Relaxed structures: SnS2

In SnS2, one Sn atom in 12 (site 2 of 2) was replaced by Se or Pd. All runs used one cell of 36 atoms, in which the atoms and the lattice relaxed.

SnS2 (R-3m), relaxed in HSE06+D3(BJ):
{"group": "R-3m", "cell": {"a": 3.624, "c": 51.717}, "sites": [["S", "6c", 0, 0, 0.1393], ["S", "6c", 0, 0, 0.2502], ["S", "6c", 0, 0, 0.3614], ["Sn", "3a", 0, 0, 0], ["Sn", "6c", 0, 0, 0.4446]]}

Se substituting for Sn (site 2 of 2) in SnS2 (R-3m), 1 in 12, relaxed in r2SCAN+D3(BJ):
{"group": "R3m", "cell": {"a": 7.304, "c": 53.531}, "sites": [["S", "3a", 0, 0, 0.1395], ["S", "3a", 0, 0, 0.2507], ["S", "3a", 0, 0, 0.3613], ["S", "3a", 0, 0, 0.6384], ["S", "3a", 0, 0, 0.7494], ["S", "3a", 0, 0, 0.8608], ["S", "9b", 0.0001, 0.5, 0.3613], ["S", "9b", 0.0001, 0.5001, 0.1394], ["S", "9b", 0.0026, 0.5013, 0.6385], ["S", "9b", 0.1667, 0.3334, 0.0827], ["S", "9b", 0.1668, 0.3335, 0.1942], ["S", "9b", 0.1681, 0.3362, 0.584], ["Se", "3a", 0, 0, 0.9446], ["Sn", "3a", 0, 0, 0.0553], ["Sn", "3a", 0, 0, 0.5001], ["Sn", "9b", 0.0002, 0.5001, 0.5001], ["Sn", "9b", 0.1667, 0.3334, 0.2779], ["Sn", "9b", 0.1667, 0.3335, 0.3887]]}

Se substituting for Sn (site 2 of 2) in SnS2 (R-3m), 1 in 12, relaxed in rVV10:
{"group": "R3m", "cell": {"a": 7.468, "c": 52.544}, "sites": [["S", "3a", 0, 0, 0.14], ["S", "3a", 0, 0, 0.2502], ["S", "3a", 0, 0, 0.3616], ["S", "3a", 0, 0, 0.6382], ["S", "3a", 0, 0, 0.7497], ["S", "3a", 0, 0, 0.8604], ["S", "9b", 0.0002, 0.5001, 0.7498], ["S", "9b", 0.0003, 0.5001, 0.6381], ["S", "9b", 0.0028, 0.5014, 0.2502], ["S", "9b", 0.1667, 0.3334, 0.4732], ["S", "9b", 0.1668, 0.3335, 0.695], ["S", "9b", 0.1678, 0.3356, 0.1936], ["Se", "3a", 0, 0, 0.5551], ["Sn", "3a", 0, 0, 0.4449], ["Sn", "3a", 0, 0, 0.9999], ["Sn", "9b", 0.0001, 0.5001, 0.5553], ["Sn", "9b", 0.0002, 0.5001, 0.4449], ["Sn", "9b", 0.1668, 0.3336, 0.3332]]}

Se substituting for Sn (site 2 of 2) in SnS2 (R-3m), 1 in 12, relaxed in r2SCAN+rVV10:
{"group": "R3m", "cell": {"a": 7.308, "c": 53.625}, "sites": [["S", "3a", 0, 0, 0.1395], ["S", "3a", 0, 0, 0.2507], ["S", "3a", 0, 0, 0.3612], ["S", "3a", 0, 0, 0.6384], ["S", "3a", 0, 0, 0.7494], ["S", "3a", 0, 0, 0.8608], ["S", "9b", 0.0001, 0.5, 0.3613], ["S", "9b", 0.0001, 0.5001, 0.1394], ["S", "9b", 0.0026, 0.5013, 0.6385], ["S", "9b", 0.1667, 0.3334, 0.0826], ["S", "9b", 0.1668, 0.3335, 0.1942], ["S", "9b", 0.1681, 0.3362, 0.584], ["Se", "3a", 0, 0, 0.9446], ["Sn", "3a", 0, 0, 0.0553], ["Sn", "3a", 0, 0, 0.5001], ["Sn", "9b", 0.0002, 0.5001, 0.5001], ["Sn", "9b", 0.1667, 0.3334, 0.2779], ["Sn", "9b", 0.1668, 0.3335, 0.3886]]}

Se substituting for Sn (site 2 of 2) in SnS2 (R-3m), 1 in 12, relaxed in HSE06+D3(BJ):
{"group": "R3m", "cell": {"a": 7.227, "c": 51.734}, "sites": [["S", "3a", 0, 0, 0.1392], ["S", "3a", 0, 0, 0.2501], ["S", "3a", 0, 0, 0.3615], ["S", "3a", 0, 0, 0.6387], ["S", "3a", 0, 0, 0.75], ["S", "3a", 0, 0, 0.8604], ["S", "9b", 0.0001, 0.5001, 0.8605], ["S", "9b", 0.0002, 0.5001, 0.6386], ["S", "9b", 0.0045, 0.5022, 0.1392], ["S", "9b", 0.1667, 0.3334, 0.5834], ["S", "9b", 0.1668, 0.3335, 0.6949], ["S", "9b", 0.1691, 0.3383, 0.0834], ["Se", "3a", 0, 0, 0.4447], ["Sn", "3a", 0, 0, 0.0001], ["Sn", "3a", 0, 0, 0.5553], ["Sn", "9b", 0.0002, 0.5001, 0.0001], ["Sn", "9b", 0.1667, 0.3334, 0.7779], ["Sn", "9b", 0.1667, 0.3335, 0.8886]]}

Pd substituting for Sn (site 2 of 2) in SnS2 (R-3m), 1 in 12, relaxed in r2SCAN+D3(BJ):
{"group": "R3m", "cell": {"a": 7.297, "c": 53.037}, "sites": [["Pd", "3a", 0, 0, 0.4446], ["S", "3a", 0, 0, 0.1388], ["S", "3a", 0, 0, 0.2491], ["S", "3a", 0, 0, 0.3616], ["S", "3a", 0, 0, 0.6399], ["S", "3a", 0, 0, 0.7502], ["S", "3a", 0, 0, 0.8602], ["S", "9b", 0.0181, 0.509, 0.1372], ["S", "9b", 0.1668, 0.3337, 0.1939], ["S", "9b", 0.1669, 0.3337, 0.973], ["S", "9b", 0.1671, 0.3342, 0.5824], ["S", "9b", 0.1672, 0.3345, 0.695], ["S", "9b", 0.1762, 0.3524, 0.0853], ["Sn", "3a", 0, 0, 0.0005], ["Sn", "3a", 0, 0, 0.5548], ["Sn", "9b", 0.0001, 0.5, 0.4445], ["Sn", "9b", 0.0004, 0.5002, 0.0007], ["Sn", "9b", 0.1669, 0.3338, 0.8881]]}

Pd substituting for Sn (site 2 of 2) in SnS2 (R-3m), 1 in 12, relaxed in rVV10:
{"group": "R3m", "cell": {"a": 7.461, "c": 52.014}, "sites": [["Pd", "3a", 0, 0, 0.555], ["S", "3a", 0, 0, 0.1413], ["S", "3a", 0, 0, 0.2506], ["S", "3a", 0, 0, 0.3611], ["S", "3a", 0, 0, 0.6373], ["S", "3a", 0, 0, 0.7501], ["S", "3a", 0, 0, 0.8599], ["S", "9b", 0.0006, 0.5003, 0.3614], ["S", "9b", 0.0006, 0.5003, 0.1408], ["S", "9b", 0.0014, 0.5007, 0.7502], ["S", "9b", 0.0018, 0.5009, 0.6372], ["S", "9b", 0.0203, 0.5101, 0.2487], ["S", "9b", 0.1758, 0.3516, 0.1949], ["Sn", "3a", 0, 0, 0.4454], ["Sn", "3a", 0, 0, 0.9996], ["Sn", "9b", 0.0006, 0.5003, 0.4456], ["Sn", "9b", 0.1668, 0.3335, 0.8886], ["Sn", "9b", 0.167, 0.334, 0.3325]]}

Pd substituting for Sn (site 2 of 2) in SnS2 (R-3m), 1 in 12, relaxed in r2SCAN+rVV10:
{"group": "R3m", "cell": {"a": 7.3, "c": 53.142}, "sites": [["Pd", "3a", 0, 0, 0.9447], ["S", "3a", 0, 0, 0.1399], ["S", "3a", 0, 0, 0.2502], ["S", "3a", 0, 0, 0.3602], ["S", "3a", 0, 0, 0.6388], ["S", "3a", 0, 0, 0.7491], ["S", "3a", 0, 0, 0.8616], ["S", "9b", 0.0182, 0.5091, 0.6372], ["S", "9b", 0.1668, 0.3337, 0.6939], ["S", "9b", 0.1669, 0.3337, 0.473], ["S", "9b", 0.1671, 0.3342, 0.0824], ["S", "9b", 0.1673, 0.3345, 0.195], ["S", "9b", 0.1763, 0.3526, 0.5853], ["Sn", "3a", 0, 0, 0.0548], ["Sn", "3a", 0, 0, 0.5005], ["Sn", "9b", 0.0001, 0.5, 0.9445], ["Sn", "9b", 0.0004, 0.5002, 0.5007], ["Sn", "9b", 0.1669, 0.3338, 0.3881]]}

Pd substituting for Sn (site 2 of 2) in SnS2 (R-3m), 1 in 12, relaxed in HSE06+D3(BJ):
{"group": "R3m", "cell": {"a": 7.221, "c": 51.225}, "sites": [["Pd", "3a", 0, 0, 0.4448], ["S", "3a", 0, 0, 0.1396], ["S", "3a", 0, 0, 0.2498], ["S", "3a", 0, 0, 0.3623], ["S", "3a", 0, 0, 0.6391], ["S", "3a", 0, 0, 0.7495], ["S", "3a", 0, 0, 0.8593], ["S", "9b", 0.0183, 0.5092, 0.138], ["S", "9b", 0.1669, 0.3339, 0.1931], ["S", "9b", 0.1669, 0.3339, 0.9722], ["S", "9b", 0.1672, 0.3344, 0.5831], ["S", "9b", 0.1674, 0.3349, 0.6958], ["S", "9b", 0.1766, 0.3532, 0.0847], ["Sn", "3a", 0, 0, 0.0004], ["Sn", "3a", 0, 0, 0.5548], ["Sn", "9b", 0.0001, 0.5001, 0.4446], ["Sn", "9b", 0.0004, 0.5002, 0.0007], ["Sn", "9b", 0.1669, 0.3337, 0.888]]}
